Relaxed point defects in NaAgF4 (I4/mcm)

Each is one defect in a periodic cell, named by the atoms that it adds and removes. Nearby atoms may have rearranged, and its site needn't be the most stable one. Unless it was free, the lattice is the bulk crystal's, which may come from another functional.

One Ag vacancy (Ag9F40Na10, charge -3), loosely relaxed in r2SCAN+rVV10:
59
Lattice="8.1706 2.7235 -5.1917 -2.7235 8.1706 -5.1917 8.1706 2.7235 5.1917" pbc="T T T"
F 6.402 7.245 -6.548
F 4.445 9.187 -6.54
F 7.155 9.922 -6.526
F 9.13 11.886 -6.538
Ag 2.737 5.457 -5.183
Ag 10.821 8.083 -5.194
Ag 0.013 8.153 -5.196
Ag 5.434 8.194 -5.19
Ag 8.158 10.902 -5.191
F 4.376 3.691 -3.881
F -1.708 6.419 -3.853
F 11.968 7.202 -3.886
F 9.916 9.236 -3.895
F 9.139 11.896 -3.858
F 11.87 12.548 -3.89
F 9.94 3.657 -3.839
F 1.749 4.487 -3.832
F 3.737 6.489 -3.845
F 9.379 6.646 -3.753
F 0.999 7.156 -3.847
F 6.404 7.247 -3.832
F 4.447 9.193 -3.843
F 7.163 9.929 -3.846
F 12.657 9.898 -3.847
F 6.971 4.255 -3.717
Na 8.142 2.79 -2.704
Na 5.511 5.431 -2.699
Na 10.826 5.477 -2.696
Na 8.211 8.092 -2.702
Na 2.724 8.167 -2.587
Na 10.897 10.889 -2.609
Na 2.664 2.751 -2.5
Na 0.033 5.389 -2.49
Na 13.698 8.138 -2.479
F 1.199 3.919 -1.473
F 1.771 0.936 -1.363
F 6.427 3.694 -1.351
F 15.123 6.953 -1.413
F 11.897 9.192 -1.355
F 9.172 9.881 -1.354
F 4.44 1.689 -1.349
F 9.166 4.447 -1.317
F 3.794 4.48 -1.311
F 7.172 6.45 -1.313
F 12.535 6.404 -1.306
F 1.751 6.517 -1.304
F 4.481 7.17 -1.335
F 9.892 7.181 -1.304
F 6.454 9.143 -1.342
F 3.689 9.812 -1.296
Ag 5.435 2.719 -0.005
Ag 8.171 5.449 -0.001
Ag 13.688 5.527 0.002
Ag 5.46 8.163 0.001
F 6.446 3.719 1.312
F 9.168 4.449 1.315
F 7.178 6.449 1.318
F 4.448 1.698 1.352
Na 8.125 2.805 2.709

One Ag vacancy (Ag9F40Na10, charge -2, atomic moments summing to 0.9 μB), loosely relaxed in r2SCAN+rVV10:
59
Lattice="8.1706 2.7235 -5.1917 -2.7235 8.1706 -5.1917 8.1706 2.7235 5.1917" pbc="T T T"
F 6.377 7.248 -6.551
F 4.434 9.189 -6.533
F 7.161 9.914 -6.526
F 9.119 11.884 -6.536
Ag 0.023 8.141 -5.192
Ag 5.424 8.203 -5.19
Ag 8.148 10.901 -5.192
F 4.353 3.666 -3.869
F 6.979 4.267 -3.907
F 1.71 4.454 -3.857
F -1.715 6.429 -3.857
F 3.703 6.435 -3.86
F 9.36 6.629 -3.915
F 11.987 7.226 -3.871
F 9.953 9.238 -3.877
F 7.163 9.916 -3.855
F 9.12 11.886 -3.851
F 11.834 12.547 -3.877
F 9.964 3.649 -3.831
F 1.012 7.154 -3.849
F 6.375 7.247 -3.83
F 4.434 9.187 -3.847
F 12.67 9.904 -3.848
Na 8.128 2.807 -2.747
Na 5.527 5.41 -2.732
Na 10.816 5.486 -2.734
Na 8.212 8.088 -2.746
Na 2.724 8.17 -2.586
Na 10.895 10.894 -2.605
Na 2.647 2.763 -2.457
Na 13.699 8.131 -2.457
Na 0.043 5.365 -2.444
F 1.796 0.927 -1.361
F 4.469 1.737 -1.331
F 6.461 3.718 -1.333
F 1.192 3.903 -1.28
F 3.817 4.505 -1.32
F 9.156 4.46 -1.33
F 7.185 6.441 -1.327
F 12.524 6.391 -1.32
F 1.784 6.518 -1.312
F 15.15 6.988 -1.274
F 4.498 7.179 -1.341
F 9.879 7.176 -1.331
F 6.453 9.151 -1.336
F 11.873 9.156 -1.334
F 3.665 9.827 -1.312
F 9.183 9.88 -1.344
Ag 5.461 2.74 0
Ag 2.73 5.431 0
Ag 8.171 5.448 0.002
Ag 13.611 5.464 0.001
Ag 5.469 8.165 0.001
Ag 10.882 8.155 0
F 4.47 1.739 1.334
F 6.464 3.721 1.329
F 9.157 4.457 1.332
F 7.186 6.437 1.335
Na 8.128 2.808 2.749

One interstitial F atom (Ag10F41Na10, charge +1), loosely relaxed in r2SCAN+rVV10:
61
Lattice="8.1706 2.7235 -5.1917 -2.7235 8.1706 -5.1917 8.1706 2.7235 5.1917" pbc="T T T"
Na 5.443 10.877 -7.823
F 6.428 7.149 -6.566
F 4.453 9.133 -6.544
F 7.181 9.888 -6.539
F 9.189 11.828 -6.544
Ag 8.114 5.377 -5.366
Ag -0.008 8.158 -5.231
Ag 5.48 8.167 -5.228
Ag 8.163 10.888 -5.216
Ag 2.781 5.506 -5.02
F 9.337 6.527 -4.353
F 4.45 3.734 -3.878
F 9.898 3.749 -3.933
F 7.215 4.483 -3.924
F -1.744 6.453 -3.859
F 0.993 7.193 -3.891
F 6.521 7.171 -3.929
F 11.933 7.202 -3.908
F 4.511 9.157 -3.887
F 9.936 9.216 -3.928
F 7.133 9.946 -3.891
F 9.142 11.894 -3.895
F 11.867 12.641 -3.891
F 3.844 6.552 -3.82
F 12.625 9.904 -3.809
F 1.879 4.607 -3.588
Na 11.075 5.246 -2.662
Na 2.755 2.683 -2.617
Na 5.475 5.442 -2.598
Na -0.042 5.469 -2.612
F 9.553 6.85 -2.595
Na 13.578 8.149 -2.638
Na 2.741 8.176 -2.594
Na 7.928 8.346 -2.588
Na 10.881 10.892 -2.612
F 0.84 3.547 -1.613
F 1.717 0.953 -1.381
F 4.461 1.704 -1.369
F 6.445 3.701 -1.398
F 3.733 4.443 -1.35
F 9.119 4.411 -1.353
F 1.745 6.416 -1.375
F 15.214 7.064 -1.38
F 3.65 9.894 -1.358
F 7.122 6.412 -1.343
F 12.537 6.424 -1.331
F 4.42 7.167 -1.273
F 11.841 9.123 -1.277
F 6.339 9.197 -1.306
F 9.141 9.842 -1.343
F 9.756 7.058 -0.845
Ag 5.475 2.701 -0.067
Ag 8.1 5.385 -0.026
Ag 13.57 5.436 -0.022
Ag 2.784 5.493 -0.042
Ag 5.406 8.179 0.039
F 4.529 1.686 1.27
F 6.457 3.711 1.251
F 9.144 4.456 1.296
F 7.161 6.422 1.298
Na 8.137 2.713 2.552

One interstitial F atom (Ag10F41Na10, charge -1), relaxed in r2SCAN+rVV10:
61
Lattice="8.1706 2.7235 -5.1917 -2.7235 8.1706 -5.1917 8.1706 2.7235 5.1917" pbc="T T T"
F 6.262 7.079 -6.584
F 7.066 10.075 -6.576
F 4.492 9.184 -6.528
F 9.181 11.836 -6.525
Ag 8.192 5.471 -5.195
Ag -0.007 8.11 -5.196
Ag 5.461 8.154 -5.199
F 8.16 8.162 -5.194
Ag 10.882 8.184 -5.194
Ag 8.147 10.871 -5.195
F 4.44 3.685 -3.861
F 9.908 3.659 -3.864
F 1.71 4.444 -3.854
F 7.157 4.506 -3.865
F -1.714 6.45 -3.859
F 3.657 6.433 -3.865
F 0.994 7.154 -3.854
F 11.853 7.155 -3.862
F 4.488 9.184 -3.869
F 12.678 9.906 -3.864
F 9.187 11.84 -3.871
F 11.899 12.652 -3.862
F 9.273 6.265 -3.808
F 6.255 7.08 -3.807
F 10.075 9.252 -3.805
F 7.076 10.077 -3.803
Na 8.169 8.166 -2.945
Na 2.749 2.655 -2.618
Na 8.145 2.793 -2.62
Na 5.39 5.425 -2.579
Na 10.921 5.379 -2.579
Na 13.562 8.146 -2.615
Na 2.779 8.188 -2.621
Na 10.948 10.914 -2.582
Na -0.003 5.442 -2.258
F 1.101 3.541 -1.389
F 1.905 6.53 -1.389
F 1.74 0.937 -1.337
F 4.479 1.717 -1.339
F 6.416 3.722 -1.341
F 3.687 4.433 -1.33
F 9.154 4.509 -1.335
F 12.612 6.411 -1.338
F 7.173 6.458 -1.347
F 4.507 7.18 -1.331
F 9.88 7.166 -1.341
F 15.329 7.223 -1.328
F 6.456 9.168 -1.344
F 11.828 9.154 -1.335
F 3.728 9.93 -1.339
F 9.165 9.882 -1.349
Ag 5.45 2.719 -0.005
Ag 13.617 5.445 -0.004
Ag 8.174 5.503 -0.003
Ag 5.499 8.167 -0.002
Ag 10.835 8.171 -0.003
F 4.48 1.72 1.333
F 6.417 3.723 1.331
F 9.154 4.508 1.329
F 7.17 6.455 1.34
Na 8.146 2.785 2.611

One interstitial Ag atom (Ag11F40Na10, charge +2, atomic moments summing to 1 μB), loosely relaxed in r2SCAN+rVV10:
61
Lattice="8.1706 2.7235 -5.1917 -2.7235 8.1706 -5.1917 8.1706 2.7235 5.1917" pbc="T T T"
Na 5.427 10.861 -7.789
F 6.392 7.227 -6.513
F 4.359 9.16 -6.526
F 7.227 9.941 -6.507
F 9.16 11.978 -6.526
Ag 8.206 5.261 -5.195
Ag 5.262 8.133 -5.196
Ag 0.02 8.212 -5.195
Ag 8.169 8.168 -5.195
Ag 8.134 11.076 -5.195
F 4.476 3.733 -3.869
F 9.905 3.727 -3.863
F 1.764 4.439 -3.871
F 7.181 4.358 -3.863
F 3.731 6.436 -3.868
F 9.115 6.396 -3.885
F -1.767 6.459 -3.878
F 1.007 7.211 -3.872
F 6.401 7.223 -3.887
F 11.98 7.177 -3.863
F 9.946 9.108 -3.876
F 4.361 9.154 -3.861
F 7.23 9.939 -3.883
F 12.611 9.905 -3.865
F 9.16 11.981 -3.865
F 11.861 12.602 -3.871
Na -0.006 5.446 -2.932
Na 2.739 2.753 -2.597
Na 5.476 5.427 -2.603
Na 10.911 5.474 -2.601
Na 13.645 8.149 -2.597
Na 2.692 8.185 -2.596
Na 5.429 10.861 -2.603
Na 10.864 10.911 -2.602
Na 8.173 8.17 -2.269
F 1.734 1.007 -1.333
F 4.431 1.753 -1.325
F 0.937 3.674 -1.318
F 6.459 3.69 -1.329
F 9.159 4.439 -1.334
F 3.807 4.46 -1.337
F 1.767 6.389 -1.31
F 7.163 6.404 -1.327
F 12.647 6.459 -1.327
F 15.35 7.079 -1.333
F 4.438 7.177 -1.331
F 9.935 7.158 -1.323
F 6.404 9.177 -1.328
F 11.899 9.157 -1.335
F 3.691 9.881 -1.329
F 9.179 9.939 -1.327
Ag 5.446 2.722 -0.004
Ag 8.15 5.403 -0.004
Ag 13.616 5.445 -0.003
Ag 2.906 5.481 -0.001
Ag 10.934 8.149 -0.003
Ag 5.404 8.189 -0.005
F 4.434 1.753 1.322
F 6.462 3.691 1.318
F 9.157 4.437 1.327
F 7.16 6.4 1.319

F in place of one Na atom (Ag10F41Na9, charge -1, atomic moments summing to 0.9 μB), loosely relaxed in r2SCAN+rVV10:
60
Lattice="8.1706 2.7235 -5.1917 -2.7235 8.1706 -5.1917 8.1706 2.7235 5.1917" pbc="T T T"
F 5.297 10.734 -8.21
F 6.384 7.209 -6.507
F 7.234 9.847 -6.482
F 9.191 11.872 -6.515
F 4.256 9.066 -6.369
Ag 8.131 5.497 -5.245
Ag 0.026 8.195 -5.185
Ag 10.892 8.175 -5.173
Ag 8.176 10.889 -5.187
Ag 5.414 8.185 -5.135
F -1.405 6.241 -4.107
F 6.932 4.632 -4.043
F 10.008 3.842 -3.915
F 1.719 4.473 -3.856
F 3.72 6.43 -3.865
F 9.109 6.462 -3.875
F 12.708 9.915 -3.868
F 9.155 11.895 -3.854
F 4.403 3.695 -3.834
F 1.046 7.236 -3.842
F 11.879 7.179 -3.844
F 6.485 7.256 -3.833
F 4.464 9.148 -3.758
F 9.926 9.167 -3.83
F 7.188 9.921 -3.844
F 11.804 12.572 -3.825
Na 2.717 2.706 -2.59
Na 10.898 5.433 -2.583
Na -0.002 5.452 -2.572
Na 5.446 5.458 -2.577
Na 2.718 8.191 -2.575
Na 8.188 8.172 -2.593
Na 13.621 8.178 -2.598
Na 10.886 10.891 -2.563
F 6.409 9.095 -1.473
F 1.734 0.962 -1.346
F 4.417 1.782 -1.315
F 1.058 3.716 -1.335
F 3.684 4.475 -1.33
F 9.261 4.506 -1.285
F 1.733 6.438 -1.309
F 7.215 6.432 -1.329
F 12.649 6.45 -1.304
F 4.375 7.181 -1.325
F 9.911 7.183 -1.334
F 11.883 9.117 -1.349
F 3.742 9.936 -1.278
F 9.157 9.875 -1.313
F 6.339 3.848 -1.243
Ag 5.51 8.121 -0.073
Ag 5.436 2.747 0.026
Ag 8.188 5.416 0.008
Ag 13.614 5.453 0.044
Ag 10.891 8.167 0.001
F 7.163 6.344 1.349
F 4.499 1.714 1.359
F 6.436 3.69 1.38
F 9.17 4.441 1.358
Na 8.177 2.727 2.611
F 7.209 4.512 3.761

F in place of one Ag atom (Ag9F41Na10, charge +2), loosely relaxed in r2SCAN+rVV10:
60
Lattice="8.1706 2.7235 -5.1917 -2.7235 8.1706 -5.1917 8.1706 2.7235 5.1917" pbc="T T T"
F 6.369 7.338 -6.581
F 7.323 10.134 -6.571
F 4.442 9.23 -6.484
F 9.425 12.198 -6.083
F 8.393 5.719 -5.588
Ag 5.403 8.19 -5.173
Ag -0.014 8.099 -5.141
Ag 10.896 8.181 -5.141
Ag 8.208 10.932 -5.073
F 6.635 3.936 -4.409
F 9.207 6.488 -4.254
F 7.107 9.8 -3.973
F 4.173 3.477 -3.903
F 1.6 4.414 -3.931
F -1.83 6.462 -3.918
F 6.333 7.134 -3.87
F 12.585 9.868 -3.909
F 11.623 12.384 -3.879
F 9.895 3.665 -3.846
F 3.647 6.36 -3.84
F 0.992 7.182 -3.773
F 11.904 7.173 -3.84
F 4.419 9.139 -3.803
F 9.907 9.113 -3.783
F 9.057 11.693 -3.553
Na 10.785 5.464 -2.758
Na 8.117 2.755 -2.658
Na 5.426 5.378 -2.664
Na 8.122 8.066 -2.692
Na -0.15 5.572 -2.616
Na 2.745 8.131 -2.598
Na 13.698 8.28 -2.568
Na 2.682 2.559 -2.424
Na 10.863 10.782 -2.43
F 1.214 4.058 -1.818
F 9.193 4.475 -1.37
F 7.187 6.376 -1.404
F 4.445 7.115 -1.356
F 9.928 7.14 -1.375
F 6.419 9.078 -1.374
F 6.424 3.709 -1.28
F 3.74 4.482 -1.271
F 12.784 6.556 -1.257
F 11.901 9.113 -1.275
F 4.464 1.695 -1.178
F 1.747 6.581 -1.186
F 9.151 9.774 -1.229
F 3.822 10.033 -1.236
Ag 8.179 5.438 -0.049
Ag 13.528 5.372 0.038
Ag 5.429 8.113 -0.043
Ag 10.833 8.143 0.003
Ag 5.469 2.731 0.096
F 7.146 6.45 1.226
F 9.194 4.439 1.26
F 6.474 3.751 1.393
F 4.501 1.772 1.465
Na 8.234 2.746 2.595
F 7.559 4.857 3.711
F 9.931 3.555 3.857

F in place of one Ag atom (Ag9F41Na10, charge +1, atomic moments summing to 0.9 μB), loosely relaxed in r2SCAN+rVV10:
60
Lattice="8.1706 2.7235 -5.1917 -2.7235 8.1706 -5.1917 8.1706 2.7235 5.1917" pbc="T T T"
F 6.393 7.332 -6.591
F 7.319 10.106 -6.57
F 4.454 9.228 -6.502
F 9.399 12.139 -6.132
F 8.291 5.593 -5.473
Ag -0.009 8.122 -5.153
Ag 5.418 8.192 -5.187
Ag 10.903 8.194 -5.154
Ag 8.21 10.931 -5.082
F 6.65 3.955 -4.263
F 9.145 6.465 -4.194
F 7.12 9.823 -3.953
F 4.164 3.485 -3.901
F 1.649 4.456 -3.923
F 3.663 6.373 -3.863
F -1.793 6.463 -3.896
F 6.342 7.149 -3.866
F 11.894 7.171 -3.851
F 12.623 9.885 -3.881
F 11.652 12.369 -3.878
F 9.901 3.669 -3.838
F 0.991 7.215 -3.778
F 4.429 9.145 -3.823
F 9.908 9.134 -3.8
F 9.064 11.729 -3.577
Na 10.758 5.484 -2.774
Na 8.114 2.756 -2.671
Na 5.421 5.388 -2.675
Na 8.137 8.065 -2.705
Na -0.09 5.552 -2.612
Na 2.773 8.138 -2.611
Na 13.72 8.26 -2.563
Na 2.653 2.603 -2.457
Na 10.866 10.796 -2.457
F 1.119 3.963 -1.614
F 9.175 4.46 -1.392
F 7.191 6.372 -1.426
F 4.47 7.145 -1.353
F 9.923 7.146 -1.396
F 6.439 9.095 -1.365
F 6.404 3.7 -1.304
F 3.713 4.496 -1.317
F 12.777 6.548 -1.258
F 11.912 9.128 -1.317
F 4.441 1.71 -1.197
F 1.759 6.557 -1.24
F 9.158 9.806 -1.25
F 3.831 10.026 -1.238
Ag 8.18 5.438 -0.064
Ag 13.546 5.379 0.049
Ag 5.453 8.128 -0.027
Ag 10.856 8.149 -0.032
Ag 5.455 2.735 0.082
F 7.173 6.456 1.231
F 9.188 4.447 1.257
F 6.473 3.746 1.373
F 4.492 1.78 1.46
Na 8.225 2.759 2.611
F 9.937 3.579 3.838
F 7.462 4.735 3.757

Na in place of one F atom (Ag10F39Na11, charge +2), relaxed in r2SCAN+rVV10:
60
Lattice="8.1706 2.7235 -5.1917 -2.7235 8.1706 -5.1917 8.1706 2.7235 5.1917" pbc="T T T"
F 6.373 9.216 -9.033
Na 5.338 10.591 -7.615
F 6.452 7.161 -6.6
F 7.176 9.872 -6.485
F 9.226 11.84 -6.465
F 4.411 9.013 -6.187
Ag 8.014 5.46 -5.485
Ag 10.87 8.162 -5.195
Ag 8.18 10.873 -5.169
Ag 5.681 8.048 -5.09
Ag -0.097 8.451 -5.051
F 7.082 4.464 -4.133
F 3.709 6.401 -4.067
F 7.197 7.093 -4.07
F 9.817 4.368 -3.951
F 1.679 4.502 -4.004
F 11.781 7.099 -3.871
F 9.832 9.081 -3.853
F 12.587 9.883 -3.882
F 4.435 3.666 -3.825
F 7.151 9.929 -3.849
F 9.149 11.833 -3.82
F 11.85 12.564 -3.804
F 0.751 7.556 -3.589
F 4.815 8.831 -3.581
Na 0.006 5.567 -2.684
Na 8.444 5.647 -2.718
Na 13.546 8.141 -2.708
Na 2.738 2.737 -2.646
Na 5.211 5.402 -2.574
Na 2.79 8.127 -2.604
Na 5.427 10.816 -2.621
Na 10.873 10.862 -2.584
Na 11.36 5.353 -2.537
Na 8.159 8.598 -2.391
F 6.421 3.719 -1.515
F 9.826 7.122 -1.539
F 11.825 9.075 -1.526
F 4.457 1.728 -1.414
F 0.919 3.787 -1.445
F 1.689 1.115 -1.31
F 3.655 4.421 -1.324
F 1.754 6.427 -1.348
F 12.686 6.486 -1.254
F 4.472 7.155 -1.318
F 6.398 9.242 -1.255
F 3.698 9.888 -1.297
F 7.135 6.396 -1.197
F 9.11 4.375 -1.136
F 9.109 9.993 -0.989
Ag 10.856 8.125 -0.18
Ag 5.492 2.717 -0.138
Ag 5.406 8.194 0.021
Ag 13.606 5.399 0.052
Ag 8.131 5.429 0.182
F 4.637 1.688 1.245
F 6.499 3.686 1.177
F 9.147 4.482 1.497
F 7.159 6.477 1.454
F 7.135 4.363 3.531

Na in place of one F atom (Ag10F39Na11, charge -2, atomic moments summing to 3.9 μB), loosely relaxed in r2SCAN+rVV10:
60
Lattice="8.1706 2.7235 -5.1917 -2.7235 8.1706 -5.1917 8.1706 2.7235 5.1917" pbc="T T T"
F 6.294 9.154 -8.885
F 7.134 9.948 -6.571
F 6.528 7.159 -6.467
F 9.289 11.847 -6.465
F 4.453 9.162 -6.433
Ag 8.324 5.156 -5.523
Ag 0.032 8.359 -5.154
Ag 8.17 10.864 -5.195
Ag 5.532 8.15 -5.127
F 9.994 4.773 -4.161
F 1.721 4.472 -3.977
F 7.271 4.396 -3.892
F 3.741 6.443 -3.927
F 11.903 6.966 -3.892
F 9.314 8.13 -3.941
F 12.409 9.81 -3.937
F 7.071 9.901 -3.895
F 4.501 3.699 -3.787
F 6.6 7.176 -3.785
F 4.514 9.104 -3.757
F 9.269 11.708 -3.812
F 11.9 12.598 -3.829
F 0.91 7.285 -3.671
Na 8.571 6.089 -2.971
Na 2.747 2.685 -2.703
Na 13.583 8.212 -2.706
Na 0.008 5.448 -2.621
Na 5.466 5.501 -2.644
Na 2.73 8.077 -2.588
Na 8.121 2.713 -2.535
Na 11.27 5.337 -2.487
Na 10.954 10.909 -2.492
Na 7.929 8.621 -2.318
F 15.088 7.105 -1.572
F 1.155 3.739 -1.533
F 9.242 4.515 -1.511
F 9.926 7.153 -1.473
F 4.477 1.768 -1.408
F 6.475 3.771 -1.391
F 3.897 4.54 -1.411
F 7.165 6.612 -1.398
F 4.483 7.246 -1.389
F 11.974 9.164 -1.401
F 1.68 6.421 -1.269
F 3.676 9.908 -1.339
F 9.351 9.87 -1.253
F 12.594 6.498 -1.218
F 6.337 9.413 -1.1
Ag 5.488 2.738 -0.08
Ag 10.898 8.194 -0.1
Ag 2.639 5.203 -0.047
Ag 8.181 5.49 -0.005
Ag 13.65 5.466 0.04
Ag 5.36 8.191 0.072
F 6.473 3.719 1.236
F 4.6 1.652 1.263
F 9.269 4.378 1.268
F 7.069 6.53 1.346
Na 8.135 2.774 2.544
F 9.93 3.72 3.657

Na in place of one F atom (Ag10F39Na11, charge +1, atomic moments summing to 1 μB), relaxed in r2SCAN+rVV10:
60
Lattice="8.1706 2.7235 -5.1917 -2.7235 8.1706 -5.1917 8.1706 2.7235 5.1917" pbc="T T T"
F 6.377 9.162 -9.009
Na 5.387 10.755 -7.753
F 6.467 7.166 -6.518
F 7.174 9.906 -6.51
F 9.236 11.809 -6.485
F 4.443 9.064 -6.356
Ag 8.059 5.446 -5.48
Ag 8.172 10.883 -5.178
Ag 5.581 8.118 -5.11
Ag -0.044 8.336 -5.048
F 3.697 6.399 -4.065
F 1.68 4.48 -4.043
F 7.153 4.458 -3.935
F 11.729 7.035 -3.901
F 6.825 7.176 -3.874
F 9.776 9.005 -3.888
F 12.579 9.843 -3.915
F 7.107 9.984 -3.852
F 4.442 3.68 -3.82
F 9.887 4.036 -3.758
F 9.148 11.84 -3.83
F 11.871 12.58 -3.818
F 0.886 7.342 -3.697
F 4.624 9.019 -3.71
Na 8.509 5.704 -2.762
Na 5.356 5.417 -2.673
Na 13.556 8.108 -2.66
Na 2.727 2.776 -2.59
Na 0.033 5.502 -2.608
Na 2.796 8.124 -2.62
Na 5.381 10.87 -2.568
Na 10.878 10.879 -2.603
Na 11.347 5.302 -2.54
Na 8.077 8.581 -2.441
F 9.832 7.151 -1.577
F 6.451 3.726 -1.459
F 11.835 9.099 -1.527
F 4.464 1.734 -1.422
F 1.082 3.87 -1.414
F 3.762 4.499 -1.354
F 1.801 6.488 -1.353
F 4.519 7.177 -1.373
F 3.669 9.848 -1.281
F 1.704 1.098 -1.221
F 7.192 6.427 -1.195
F 12.598 6.454 -1.235
F 6.392 9.265 -1.241
F 9.161 4.443 -1.133
F 9.135 10 -1.132
Ag 10.853 8.136 -0.196
Ag 5.494 2.707 -0.125
Ag 2.701 5.42 -0.041
Ag 5.409 8.182 0.015
Ag 13.626 5.433 0.053
Ag 8.144 5.442 0.196
F 4.603 1.663 1.235
F 6.465 3.699 1.195
F 9.134 4.491 1.53
F 7.145 6.458 1.473
F 6.976 4.277 3.624

Na in place of one Ag atom (Ag9F40Na11, charge -1, atomic moments summing to 0.9 μB), loosely relaxed in r2SCAN+rVV10:
60
Lattice="8.1706 2.7235 -5.1917 -2.7235 8.1706 -5.1917 8.1706 2.7235 5.1917" pbc="T T T"
F 6.457 7.175 -6.519
F 4.466 9.149 -6.524
F 7.172 9.915 -6.526
F 9.135 11.89 -6.536
Na 8.201 5.421 -5.191
Ag 2.733 5.458 -5.194
Ag 10.88 8.149 -5.193
Ag -0.022 8.181 -5.193
Ag 5.468 8.161 -5.193
Ag 8.161 10.904 -5.195
F 4.403 3.696 -3.877
F 9.881 3.722 -3.869
F 1.733 4.479 -3.875
F -1.725 6.43 -3.864
F 3.722 6.45 -3.863
F 0.98 7.191 -3.864
F 6.456 7.172 -3.869
F 11.94 7.199 -3.876
F 4.466 9.146 -3.862
F 9.931 9.215 -3.876
F 7.174 9.917 -3.86
F 12.655 9.9 -3.852
F 9.135 11.894 -3.857
F 11.858 12.575 -3.877
F 7.024 4.296 -3.824
F 9.326 6.605 -3.832
Na 8.129 2.749 -2.652
Na 8.212 8.143 -2.658
Na 2.679 2.76 -2.555
Na 5.49 5.406 -2.647
Na 10.853 5.49 -2.645
Na 13.666 8.132 -2.551
Na 2.724 8.169 -2.599
Na 10.894 10.896 -2.599
Na 0.039 5.419 -2.542
F 1.145 3.868 -1.379
F 15.198 7.018 -1.369
F 1.708 1.002 -1.32
F 4.447 1.721 -1.335
F 6.439 3.693 -1.32
F 3.763 4.472 -1.32
F 9.155 4.463 -1.34
F 7.188 6.437 -1.338
F 12.578 6.424 -1.321
F 1.757 6.488 -1.318
F 4.481 7.171 -1.339
F 9.9 7.199 -1.318
F 6.442 9.15 -1.338
F 11.891 9.172 -1.338
F 3.689 9.853 -1.319
F 9.149 9.92 -1.335
Ag 5.437 2.713 -0.003
Ag 8.17 5.448 -0.004
Ag 13.634 5.471 -0.002
Ag 5.456 8.162 -0.003
F 4.448 1.722 1.332
F 6.44 3.694 1.314
F 9.152 4.458 1.329
F 7.187 6.433 1.332
Na 8.128 2.749 2.646

Ag in place of one F atom (Ag11F39Na10, charge +2), relaxed in r2SCAN+rVV10:
60
Lattice="8.1706 2.7235 -5.1917 -2.7235 8.1706 -5.1917 8.1706 2.7235 5.1917" pbc="T T T"
F 6.242 9.06 -8.834
Na 5.419 10.841 -7.745
F 6.492 7.153 -6.541
F 7.2 9.954 -6.512
F 4.486 9.132 -6.396
F 9.386 11.688 -6.367
Ag 8.078 5.367 -5.341
Ag 2.744 5.5 -5.239
Ag 5.584 8.135 -5.156
Ag -0.009 8.364 -5.156
Ag 8.196 10.84 -5.128
F 9.354 8.466 -4.059
F 7.154 4.407 -3.961
F 3.823 6.448 -3.958
F 11.357 6.735 -3.96
F 4.46 3.709 -3.85
F 9.909 4.078 -3.892
F 1.752 4.544 -3.895
F 6.761 7.151 -3.905
F 12.446 9.728 -3.949
F 11.869 12.617 -3.869
F 0.868 7.372 -3.764
F 4.646 9.05 -3.755
F 7.039 10.006 -3.849
F 9.184 11.721 -3.743
Ag 9.059 6.303 -3.194
Na 2.766 2.736 -2.688
Na -0.017 5.494 -2.656
Na 5.455 5.476 -2.63
Na 2.86 8.101 -2.638
Na 13.602 8.211 -2.65
Na 11.487 5.042 -2.497
Na 10.979 10.954 -2.522
Na 7.821 8.657 -2.325
F 9.256 4.633 -1.458
F 7.295 6.486 -1.479
F 4.533 1.79 -1.443
F 6.514 3.803 -1.398
F 3.846 4.512 -1.363
F 1.829 6.404 -1.448
F 4.542 7.232 -1.375
F 9.783 7.324 -1.372
F 11.873 9.156 -1.424
F 3.656 9.94 -1.367
F 1.74 1.115 -1.348
F 0.976 3.717 -1.334
F 12.6 6.478 -1.301
F 9.161 10.009 -1.216
F 6.301 9.404 -1.028
Ag 5.544 2.734 -0.112
Ag 2.604 5.272 -0.129
Ag 8.2 5.506 -0.057
Ag 13.604 5.451 0.006
Ag 5.326 8.176 0.102
F 4.672 1.599 1.179
F 7.161 6.457 1.247
F 6.426 3.745 1.258
F 9.171 4.521 1.27
Na 8.091 2.764 2.567
F 7.074 4.417 3.656

Ag in place of one F atom (Ag11F39Na10, charge -2, atomic moments summing to 3.9 μB), relaxed in r2SCAN+rVV10:
60
Lattice="8.1706 2.7235 -5.1917 -2.7235 8.1706 -5.1917 8.1706 2.7235 5.1917" pbc="T T T"
F 6.384 9.188 -8.972
Na 5.403 10.774 -7.718
F 7.182 9.887 -6.551
F 6.497 7.114 -6.496
F 9.286 11.832 -6.471
F 4.399 9.158 -6.416
Ag 8.089 5.374 -5.486
Ag 8.174 10.87 -5.182
Ag 5.524 8.123 -5.099
Ag -0.025 8.287 -5.063
F 7.1 4.367 -3.966
F 3.793 6.437 -3.985
F 11.777 7.007 -3.871
F 9.729 9.018 -3.879
F 12.535 9.831 -3.912
F 7.074 9.929 -3.874
F 4.447 3.664 -3.78
F 9.853 4.096 -3.756
F 6.812 7.149 -3.794
F 9.168 11.827 -3.803
F 11.892 12.548 -3.831
F 0.939 7.255 -3.661
F 4.527 9.111 -3.696
Ag 8.541 5.829 -2.923
Na 2.699 2.756 -2.602
Na 0.026 5.46 -2.602
Na 5.349 5.462 -2.644
Na 2.793 8.094 -2.648
Na 13.555 8.156 -2.648
Na 10.891 10.861 -2.562
Na 11.324 5.29 -2.527
Na 8.062 8.601 -2.42
F 9.819 7.121 -1.651
F 4.461 1.744 -1.463
F 11.907 9.153 -1.517
F 6.475 3.771 -1.445
F 3.792 4.461 -1.368
F 1.78 6.478 -1.378
F 4.479 7.181 -1.366
F 1.676 1.101 -1.278
F 1.115 3.862 -1.348
F 3.668 9.857 -1.32
F 9.232 4.396 -1.177
F 7.118 6.534 -1.199
F 12.565 6.471 -1.226
F 6.4 9.322 -1.219
F 9.248 9.922 -1.182
Ag 10.861 8.162 -0.169
Ag 5.484 2.709 -0.133
Ag 2.706 5.409 -0.03
Ag 13.61 5.416 0.05
Ag 5.411 8.188 0.032
Ag 8.145 5.451 0.189
F 4.553 1.642 1.212
F 6.432 3.707 1.216
F 9.824 7.14 1.178
F 9.173 4.422 1.538
F 7.09 6.491 1.512
Na 8.122 2.712 2.596
F 6.956 4.281 3.589
